Relaxed crystal structures

BaSm2MgO5 (P4/mbm), relaxed in r2SCAN:
{"group": "P4/mbm", "cell": {"a": 6.632, "c": 5.89}, "sites": [["Ba", "2a", 0, 0, 0], ["Sm", "4h", 0.1732, 0.6732, 0.5], ["Mg", "2d", 0, 0.5, 0], ["O", "2b", 0, 0, 0.5], ["O", "8k", 0.357, 0.857, 0.2433]]}

BaHo2PdO5 (P4/mbm), relaxed in r2SCAN:
{"group": "P4/mbm", "cell": {"a": 6.478, "c": 5.846}, "sites": [["Ba", "2a", 0, 0, 0], ["Ho", "4h", 0.1732, 0.6732, 0.5], ["Pd", "2d", 0, 0.5, 0], ["O", "2b", 0, 0, 0.5], ["O", "8k", 0.3591, 0.8591, 0.2602]]}

BaHo2NiO5 (P4/mbm), relaxed in r2SCAN:
{"group": "P4/mbm", "cell": {"a": 6.441, "c": 5.598}, "sites": [["Ba", "2a", 0, 0, 0], ["Ho", "4h", 0.1733, 0.6733, 0.5], ["Ni", "2d", 0, 0.5, 0], ["O", "2b", 0, 0, 0.5], ["O", "8k", 0.3641, 0.8641, 0.2476]]}

BaLu2NiO5 (P4/mbm), relaxed in r2SCAN:
{"group": "P4/mbm", "cell": {"a": 6.375, "c": 5.586}, "sites": [["Ba", "2a", 0, 0, 0], ["Lu", "4h", 0.1732, 0.6732, 0.5], ["Ni", "2d", 0, 0.5, 0], ["O", "2b", 0, 0, 0.5], ["O", "8k", 0.3637, 0.8637, 0.2499]]}

BaTm2NiO5 (P4/mbm), relaxed in r2SCAN:
{"group": "P4/mbm", "cell": {"a": 6.378, "c": 5.579}, "sites": [["Ba", "2a", 0, 0, 0], ["Tm", "4h", 0.1733, 0.6733, 0.5], ["Ni", "2d", 0, 0.5, 0], ["O", "2b", 0, 0, 0.5], ["O", "8k", 0.3638, 0.8638, 0.25]]}

BaHo2BeO5 (P4/mbm), relaxed in r2SCAN:
{"group": "P4/mbm", "cell": {"a": 6.385, "c": 5.467}, "sites": [["Ba", "2a", 0, 0, 0], ["Ho", "4h", 0.1734, 0.6734, 0.5], ["Be", "2d", 0, 0.5, 0], ["O", "2b", 0, 0, 0.5], ["O", "8k", 0.3675, 0.8675, 0.2341]]}
